Relaxed structures from a DFT study of NO adsorbed on Mo/Si-terminated tetragonal MoSi2(110)

They can include metastable forms and reference structures, such as a clean host or a free molecule. Learned potentials proposed many of the starting structures, and made any amorphous part.

A slab (Mo28NOSi56), relaxed in rev-vdW-DF2 with the first 42 atoms held:
86
Lattice="12.0174 0 0 -6.0044 10.4182 0 0 0 22.5" pbc="T T F"
Si 10.746 0.245 6
Mo 8.155 0.744 6
Si 5.564 1.243 6
Si 3.021 1.733 6
Mo 0.43 2.232 6
Si 9.857 2.732 6
Si 7.314 3.222 6
Mo 4.723 3.721 6
Si 2.132 4.22 6
Si -0.411 4.71 6
Mo -3.002 5.209 6
Si 6.424 5.708 6
Si 3.881 6.198 6
Mo 1.29 6.697 6
Si -1.301 7.197 6
Si -3.844 7.686 6
Mo 5.583 8.186 6
Si 2.992 8.685 6
Si 0.449 9.175 6
Mo -2.142 9.674 6
Si -4.733 10.173 6
Mo 0 0 8.274
Si 9.426 0.499 8.274
Si 6.884 0.989 8.274
Mo 4.293 1.488 8.274
Si 1.702 1.988 8.274
Si -0.841 2.477 8.274
Mo 8.585 2.977 8.274
Si 5.994 3.476 8.274
Si 3.451 3.966 8.274
Mo 0.86 4.465 8.274
Si -1.731 4.964 8.274
Si 7.744 5.454 8.274
Mo 5.153 5.953 8.274
Si 2.562 6.452 8.274
Si 0.019 6.942 8.274
Mo -2.572 7.441 8.274
Si 6.854 7.941 8.274
Si 4.312 8.431 8.274
Mo 1.721 8.93 8.274
Si -0.871 9.429 8.274
Si -3.413 9.919 8.274
Mo 8.161 0.767 10.541
Mo 0.43 2.234 10.526
Si 9.868 2.731 10.54
Si 7.301 3.225 10.54
Mo 4.722 3.721 10.526
Mo 9.009 5.189 10.54
Mo 1.29 6.699 10.512
Mo 5.583 8.187 10.508
Mo -2.143 9.675 10.512
Si 10.747 0.244 10.571
Si 5.562 1.241 10.571
Si 3.018 1.732 10.571
Si 2.134 4.223 10.571
Si -0.41 4.715 10.57
Si 6.422 5.712 10.571
Si 3.879 6.202 10.565
Si -1.302 7.199 10.569
Si -3.844 7.689 10.566
Si 2.991 8.685 10.567
Si 0.449 9.174 10.569
Si -4.731 10.172 10.566
Mo 4.293 1.479 12.716
Mo 0.858 4.478 12.715
Mo 5.149 5.961 12.715
Mo -2.58 7.431 12.719
Mo 1.725 8.943 12.719
Mo -6.003 10.414 12.716
Si 9.42 0.46 12.839
Si 6.875 0.946 12.833
Si 1.68 2.001 12.846
Si -0.791 2.472 12.835
Si 5.943 3.486 12.835
Si 3.472 3.956 12.846
Si -1.724 5.009 12.831
Si 7.747 5.495 12.838
Si 2.533 6.459 12.82
Si 0.059 6.95 12.829
Si 6.823 7.95 12.816
Si 4.342 8.425 12.817
Si -0.912 9.424 12.829
Si -3.387 9.915 12.82
Mo 8.584 2.98 12.863
N 8.586 2.978 14.715
O 8.587 2.974 15.897

A slab (Mo28NOSi56), relaxed in rev-vdW-DF2 with the first 42 atoms held:
86
Lattice="12.0174 0 0 -6.0044 10.4182 0 0 0 22.5" pbc="T T F"
Si 10.746 0.245 6
Mo 8.155 0.744 6
Si 5.564 1.243 6
Si 3.021 1.733 6
Mo 0.43 2.232 6
Si 9.857 2.732 6
Si 7.314 3.222 6
Mo 4.723 3.721 6
Si 2.132 4.22 6
Si -0.411 4.71 6
Mo -3.002 5.209 6
Si 6.424 5.708 6
Si 3.881 6.198 6
Mo 1.29 6.697 6
Si -1.301 7.197 6
Si -3.844 7.686 6
Mo 5.583 8.186 6
Si 2.992 8.685 6
Si 0.449 9.175 6
Mo -2.142 9.674 6
Si -4.733 10.173 6
Mo 0 0 8.274
Si 9.426 0.499 8.274
Si 6.884 0.989 8.274
Mo 4.293 1.488 8.274
Si 1.702 1.988 8.274
Si -0.841 2.477 8.274
Mo 8.585 2.977 8.274
Si 5.994 3.476 8.274
Si 3.451 3.966 8.274
Mo 0.86 4.465 8.274
Si -1.731 4.964 8.274
Si 7.744 5.454 8.274
Mo 5.153 5.953 8.274
Si 2.562 6.452 8.274
Si 0.019 6.942 8.274
Mo -2.572 7.441 8.274
Si 6.854 7.941 8.274
Si 4.312 8.431 8.274
Mo 1.721 8.93 8.274
Si -0.871 9.429 8.274
Si -3.413 9.919 8.274
Mo 8.159 0.744 10.527
Mo 0.43 2.228 10.514
Mo 4.724 3.728 10.501
Mo -2.999 5.219 10.537
Mo 1.292 6.69 10.503
Mo 5.568 8.182 10.498
Si 10.747 0.244 10.566
Si 5.573 1.247 10.567
Si 3.019 1.737 10.562
Si 9.86 2.728 10.567
Si 7.316 3.222 10.571
Si 2.135 4.213 10.558
Si -0.41 4.702 10.563
Si 6.423 5.704 10.564
Si 3.873 6.196 10.551
Si -1.292 7.197 10.584
Si -3.856 7.688 10.568
Si 2.99 8.685 10.563
Si 0.441 9.166 10.574
Mo -2.15 9.655 10.587
Si -4.733 10.16 10.561
Mo 4.309 1.56 12.695
Mo 8.603 2.993 12.719
Mo 0.862 4.457 12.707
Mo 5.137 5.956 12.694
Mo 1.71 8.912 12.704
Mo -5.984 10.388 12.707
Si 9.419 0.5 12.836
Si 1.684 2.036 12.837
Si -0.817 2.45 12.819
Si 5.982 3.521 12.809
Si 3.475 3.986 12.805
Si -1.729 4.962 12.823
Si 7.755 5.449 12.848
Si 2.557 6.445 12.808
Si 0.098 6.908 12.81
Mo -2.577 7.397 12.795
Si 6.774 7.908 12.765
Si 4.309 8.422 12.822
Si 6.941 1.04 12.861
Si -3.439 10.134 12.927
Si -0.735 9.637 12.951
N -1.553 8.556 14.152
O -3.021 8.944 14.224

A slab (Mo28NOSi56), relaxed in rev-vdW-DF2 with the first 42 atoms held:
86
Lattice="12.0174 0 0 -6.0044 10.4182 0 0 0 22.5" pbc="T T F"
Si 10.746 0.245 6
Mo 8.155 0.744 6
Si 5.564 1.243 6
Si 3.021 1.733 6
Mo 0.43 2.232 6
Si 9.857 2.732 6
Si 7.314 3.222 6
Mo 4.723 3.721 6
Si 2.132 4.22 6
Si -0.411 4.71 6
Mo -3.002 5.209 6
Si 6.424 5.708 6
Si 3.881 6.198 6
Mo 1.29 6.697 6
Si -1.301 7.197 6
Si -3.844 7.686 6
Mo 5.583 8.186 6
Si 2.992 8.685 6
Si 0.449 9.175 6
Mo -2.142 9.674 6
Si -4.733 10.173 6
Mo 0 0 8.274
Si 9.426 0.499 8.274
Si 6.884 0.989 8.274
Mo 4.293 1.488 8.274
Si 1.702 1.988 8.274
Si -0.841 2.477 8.274
Mo 8.585 2.977 8.274
Si 5.994 3.476 8.274
Si 3.451 3.966 8.274
Mo 0.86 4.465 8.274
Si -1.731 4.964 8.274
Si 7.744 5.454 8.274
Mo 5.153 5.953 8.274
Si 2.562 6.452 8.274
Si 0.019 6.942 8.274
Mo -2.572 7.441 8.274
Si 6.854 7.941 8.274
Si 4.312 8.431 8.274
Mo 1.721 8.93 8.274
Si -0.871 9.429 8.274
Si -3.413 9.919 8.274
Mo 8.157 0.761 10.512
Mo 0.437 2.241 10.535
Mo 9.013 5.207 10.518
Mo 1.295 6.701 10.528
Mo 5.581 8.201 10.518
Si 0.443 9.175 10.543
Mo -2.149 9.638 10.482
Si 10.746 0.265 10.568
Si 5.565 1.216 10.565
Si 3.029 1.688 10.573
Si 9.855 2.739 10.581
Si 7.31 3.22 10.563
Mo 4.715 3.704 10.596
Si 2.14 4.213 10.573
Si -0.408 4.711 10.575
Si 6.422 5.72 10.568
Si 3.877 6.216 10.555
Si -1.296 7.184 10.568
Si -3.848 7.68 10.557
Si 2.997 8.713 10.558
Si -4.734 10.168 10.552
Mo 0.018 0.035 12.704
Mo 4.316 1.352 12.733
Mo 8.563 3.01 12.737
Mo 0.922 4.484 12.729
Mo 5.11 6.038 12.7
Mo -2.579 7.417 12.713
Mo 1.687 8.975 12.697
Si 9.392 0.52 12.84
Si 6.915 1.017 12.81
Si 1.713 1.978 12.832
Si -0.788 2.526 12.843
Si -1.712 4.948 12.807
Si 7.732 5.511 12.811
Si 2.542 6.716 12.796
Si 6.824 7.947 12.816
Si 4.342 8.518 12.844
Si -0.885 9.361 12.766
Si -3.394 9.895 12.773
Si 6.057 3.586 12.904
Si 3.504 3.776 12.915
Si 0.027 6.966 12.874
N 3.022 5.283 13.629
O 4.732 3.096 14.013

A slab (Mo28NOSi56), relaxed in rev-vdW-DF2 with the first 42 atoms held:
86
Lattice="12.0174 0 0 -6.0044 10.4182 0 0 0 22.5" pbc="T T F"
Si 10.746 0.245 6
Mo 8.155 0.744 6
Si 5.564 1.243 6
Si 3.021 1.733 6
Mo 0.43 2.232 6
Si 9.857 2.732 6
Si 7.314 3.222 6
Mo 4.723 3.721 6
Si 2.132 4.22 6
Si -0.411 4.71 6
Mo -3.002 5.209 6
Si 6.424 5.708 6
Si 3.881 6.198 6
Mo 1.29 6.697 6
Si -1.301 7.197 6
Si -3.844 7.686 6
Mo 5.583 8.186 6
Si 2.992 8.685 6
Si 0.449 9.175 6
Mo -2.142 9.674 6
Si -4.733 10.173 6
Mo 0 0 8.274
Si 9.426 0.499 8.274
Si 6.884 0.989 8.274
Mo 4.293 1.488 8.274
Si 1.702 1.988 8.274
Si -0.841 2.477 8.274
Mo 8.585 2.977 8.274
Si 5.994 3.476 8.274
Si 3.451 3.966 8.274
Mo 0.86 4.465 8.274
Si -1.731 4.964 8.274
Si 7.744 5.454 8.274
Mo 5.153 5.953 8.274
Si 2.562 6.452 8.274
Si 0.019 6.942 8.274
Mo -2.572 7.441 8.274
Si 6.854 7.941 8.274
Si 4.312 8.431 8.274
Mo 1.721 8.93 8.274
Si -0.871 9.429 8.274
Si -3.413 9.919 8.274
Mo 8.154 0.739 10.521
Mo 0.435 2.232 10.514
Mo 4.723 3.736 10.507
Mo 9.014 5.204 10.514
Mo 1.291 6.699 10.516
Mo 5.579 8.192 10.52
Si 10.751 0.248 10.572
Si 5.567 1.25 10.566
Si 3.022 1.744 10.564
Si 9.861 2.723 10.555
Si 7.309 3.218 10.556
Si 2.131 4.225 10.565
Si -0.419 4.707 10.567
Si 6.429 5.706 10.567
Si 3.88 6.203 10.565
Si -1.293 7.183 10.573
Si -3.857 7.678 10.575
Si 2.991 8.688 10.576
Si 0.452 9.167 10.558
Mo -2.145 9.653 10.574
Si -4.734 10.17 10.556
Mo 0.028 0.002 12.724
Mo 4.31 1.582 12.697
Mo 8.591 2.956 12.695
Mo 0.845 4.476 12.714
Mo 5.157 5.971 12.71
Mo 1.702 8.927 12.727
Si 9.418 0.492 12.829
Si 6.909 1.029 12.848
Si 1.692 2.046 12.838
Si -0.825 2.475 12.815
Si 5.995 3.52 12.807
Si 3.463 4.005 12.809
Si -1.78 4.938 12.832
Si 7.783 5.411 12.833
Si 2.539 6.456 12.833
Si 0.065 6.93 12.814
Mo -2.588 7.366 12.799
Si 6.804 7.945 12.819
Si 4.342 8.445 12.853
Si -0.769 9.554 12.886
Si -3.455 10.07 12.888
N -2.239 9.135 13.982
O -2.453 8.016 14.758
